Relaxed surfaces of ZrTi4N6 (C2/m)

Miller indices refer to the conventional cell with roughly a = 5.2 Å, b = 9.0 Å, c = 5.2 Å, beta = 109.5°. A slab's termination, or an adsorbate's site, needn't be the most stable one. Unless it was free, the lattice is the bulk crystal's, which may come from another functional.

A (131) slab (30 N, 20 Ti and 5 Zr atoms), relaxed in r2SCAN:
55
Lattice="6.7327 0 0 -2.6915 8.1578 0 0 0 23.7394" pbc="T T F"
N 3.114 7.724 7.377
Zr 1.133 0.328 7.633
N 3.241 0.969 7.595
N 4.296 3.642 7.594
Ti 5.13 1.772 7.733
N 0.444 2.319 7.653
Ti 2.352 3.226 7.678
N 1.948 5.153 7.68
N -0.921 6.465 7.695
Ti 1.294 7.084 7.747
Ti 3.898 5.767 7.752
N 2.415 3.064 9.587
N 1.255 0.373 9.729
N 5.205 1.708 9.662
Ti 0.465 2.425 9.75
N 3.886 5.794 9.688
Ti -0.869 6.381 9.692
N 1.116 7.101 9.66
Ti 3.228 0.994 9.778
Zr 4.514 3.753 9.825
Ti 1.801 5.105 9.816
N -0.137 4.438 9.858
Ti 1.192 0.327 11.783
N 3.2 1.042 11.845
Ti 5.194 1.681 11.801
N 0.453 2.335 11.778
N -0.871 6.471 11.773
Ti -0.084 4.448 11.938
N 1.909 5.086 11.894
Zr 1.209 7.143 11.87
N 4.657 3.794 11.961
Ti 3.918 5.801 11.957
N 3.289 7.815 11.966
Ti 3.309 1.024 13.924
N 5.246 1.691 13.881
Zr 0.596 2.376 13.915
Ti 4.645 3.704 13.99
Ti 1.882 5.134 13.961
N 3.855 5.756 14.011
Ti 3.287 7.906 14.047
N 1.223 0.335 14.052
N -0.095 4.42 14.077
N 1.302 7.186 14.08
N 2.694 3.064 14.152
Ti 1.212 0.361 15.988
Ti -0.02 4.357 16.007
Ti 1.124 7.202 15.992
N 3.339 7.821 16.045
N 3.162 0.975 16.059
N 0.813 2.487 16.146
Ti 2.758 2.903 16.062
N 4.666 3.81 16.086
N 1.868 5.159 16.144
Zr 3.977 5.801 16.107
N -0.696 6.563 16.363

A (10-1) slab (30 N, 20 Ti and 5 Zr atoms), relaxed in r2SCAN:
55
Lattice="5.9684 0 0 0 9.131 0 0 0 23.612" pbc="T T F"
N 4.471 0 7.382
Zr 2.936 4.565 7.414
N 1.454 0 7.521
N 1.555 2.861 7.539
N 1.555 6.27 7.539
N 4.403 2.862 7.574
N 4.403 6.269 7.574
Ti 3.026 1.464 7.726
Ti 5.931 1.557 7.677
Ti 5.931 7.574 7.677
Ti 3.026 7.667 7.726
N 2.964 4.565 9.474
N 5.966 1.632 9.625
N 5.937 4.565 9.642
N 5.966 7.499 9.625
Zr 1.462 0 9.706
N 2.941 1.617 9.674
Ti 1.461 3.129 9.679
Ti 4.463 3.07 9.674
Ti 1.461 6.002 9.679
Ti 4.463 6.061 9.674
N 2.941 7.514 9.674
N 1.449 0 11.841
N 4.446 0 11.771
Ti 5.932 1.462 11.806
Ti 2.948 1.563 11.806
N 1.44 2.944 11.798
N 4.455 2.944 11.814
Zr 5.932 4.565 11.806
N 1.44 6.186 11.798
N 4.455 6.186 11.814
Ti 2.948 7.568 11.806
Ti 5.932 7.669 11.806
Zr 4.433 0 13.906
N 2.954 1.617 13.938
Ti 1.433 3.07 13.938
Ti 4.434 3.129 13.933
Ti 4.434 6.002 13.933
Ti 1.433 6.061 13.938
N 2.954 7.514 13.938
N 5.898 1.632 13.987
N 5.926 4.565 13.97
N 5.898 7.499 13.987
N 2.931 4.565 14.138
Ti 2.87 1.464 15.886
Ti 5.933 1.557 15.935
Ti 5.933 7.574 15.935
Ti 2.87 7.667 15.886
N 1.492 2.862 16.039
N 1.492 6.269 16.039
N 4.441 0 16.091
N 4.34 2.861 16.073
N 4.34 6.27 16.073
N 1.424 0 16.23
Zr 2.959 4.565 16.198

A (021) slab (24 N, 16 Ti and 4 Zr atoms), relaxed in r2SCAN:
44
Lattice="5.2509 0 0 -0.8081 6.6841 0 0 0 27.6337" pbc="T T F"
N 2.395 1.64 7.625
Ti 1.532 3.279 7.987
N 0.877 5.322 8.052
Ti 0.926 0.579 8.402
N -0.08 2.463 8.433
Zr 4.431 4.465 8.961
N 3.555 6.438 9.142
Ti 3.498 1.615 9.229
N 2.569 3.56 9.6
Ti 1.833 5.473 9.851
N 1.704 0.616 10.119
N -0.076 4.688 10.839
Ti 4.316 6.568 11.158
N 4.289 1.794 11.308
Ti 3.435 3.698 11.695
N 2.555 5.583 11.771
Zr 2.534 0.905 12.147
N 1.696 2.881 12.51
Ti 0.822 4.75 12.697
N -0.054 6.68 12.979
Ti -0.074 1.886 13.208
N 4.319 3.77 13.472
N 3.356 1.125 14.162
Ti 2.498 3.009 14.425
N 1.671 4.899 14.655
Ti 1.602 0.145 14.936
N 0.728 2.014 15.124
Zr -0.109 3.99 15.487
Ti 4.24 1.197 15.939
N 4.313 5.996 15.863
N 3.387 3.101 16.326
Ti 2.551 5.011 16.476
N 2.5 0.207 16.795
N 0.721 4.28 17.515
Ti -0.217 6.106 17.782
N -0.145 1.335 18.034
Ti 4.177 3.28 18.404
N 3.312 5.141 18.491
Zr 3.245 0.43 18.673
N 2.504 2.432 19.201
Ti 1.498 4.316 19.232
Ti 0.892 1.616 19.647
N 0.739 6.257 19.581
N 0.03 3.255 20.009

A (11-1) slab (36 N, 24 Ti and 6 Zr atoms), relaxed in r2SCAN:
66
Lattice="6.7327 0 0 1.1712 8.9452 0 0 0 26.6595" pbc="T T F"
Zr 6.584 8.157 7.459
N 6.469 6.336 8.178
N 1.656 8.473 8.177
N 4.489 4.052 8.32
N 2.507 1.782 8.377
Ti 4.284 2.274 8.916
Ti 6.346 4.44 8.953
Ti 3.441 8.94 8.956
N 4.521 0.011 9.064
Ti 1.576 6.541 9.072
N 1.63 4.575 9.346
N 6.373 2.364 9.404
N 3.59 6.844 9.43
Ti 3.608 4.809 9.847
Ti 1.676 2.655 9.946
Ti 6.35 0.425 10.114
Ti 5.576 7 10.112
N 1.578 0.54 10.645
N 3.622 2.882 10.661
N 5.591 5.058 10.669
N 7.569 7.315 10.714
Zr 5.717 2.971 11.408
Zr 2.943 7.365 11.458
N 5.829 0.892 12.058
N 1.052 3.084 12.086
N 3.088 5.356 12.115
N 5.003 7.56 12.052
Ti 6.941 7.881 12.602
Ti 1.08 1.125 12.731
Ti 2.966 3.425 12.671
Ti 5.032 5.556 12.7
N 3.053 1.355 13.303
N 7.013 5.811 13.329
N 2.241 8.086 13.331
N 5.029 3.597 13.357
Ti 7.003 3.827 13.928
Ti 5.116 1.526 13.989
Ti 4.221 8.34 13.96
Ti 2.313 6.016 14.058
N 6.166 8.541 14.544
N 0.298 1.867 14.574
N 2.254 4.06 14.602
N 4.251 6.337 14.608
Zr 6.311 6.531 15.201
Zr 2.365 1.981 15.252
N 1.685 6.582 15.946
N 4.461 2.069 15.999
N 6.505 4.411 16.015
N 3.662 8.838 15.991
Ti 1.732 4.527 16.545
Ti 3.677 6.897 16.548
Ti 6.407 2.296 16.714
Ti 4.474 0.143 16.812
N 5.664 7.052 17.229
N 6.453 0.377 17.314
N 1.71 2.587 17.255
N 3.562 4.94 17.596
Ti 7.678 7.356 17.587
Ti 1.736 0.511 17.707
Ti 3.798 2.677 17.743
Ti 5.813 4.957 17.703
N 3.594 0.9 18.34
N 5.576 3.169 18.282
N 0.865 5.424 18.483
N 2.785 7.561 18.482
Zr 2.669 5.74 19.2

A (11-1) slab (18 N, 12 Ti and 3 Zr atoms), relaxed in r2SCAN:
33
Lattice="5.2666 0 0 -1.7117 5.7177 0 0 0 26.6524" pbc="T T F"
N -0.941 4.552 7.617
Ti 0.396 3.375 8.365
Ti 1.529 0.367 8.451
N 1.961 2.286 8.582
N 1.258 4.995 8.901
Zr 3.085 4.042 9.263
N 0.565 0.165 10.111
N -0.374 3.046 10.103
Ti 1.304 1.988 10.862
Ti 0.525 4.822 10.918
N 2.263 3.795 11.312
N 3.08 0.947 11.37
Ti 3.953 2.763 12.037
Ti 3.023 5.593 12.018
N 0.363 1.689 12.626
N -0.507 4.576 12.647
Zr 2.196 0.696 13.326
N 3.187 2.533 14.005
N 2.317 5.42 14.027
Ti -0.343 1.516 14.634
Ti -1.273 4.346 14.615
N 1.312 0.444 15.282
N 0.417 3.314 15.341
Ti 2.155 2.287 15.734
Ti 1.376 5.12 15.79
N 3.827 1.226 16.541
N 3.054 4.062 16.55
Zr -0.405 3.067 17.39
N 1.422 2.114 17.752
N 0.719 4.823 18.071
Ti 2.863 1.024 18.201
Ti 2.285 3.733 18.287
N 3.621 2.557 19.035
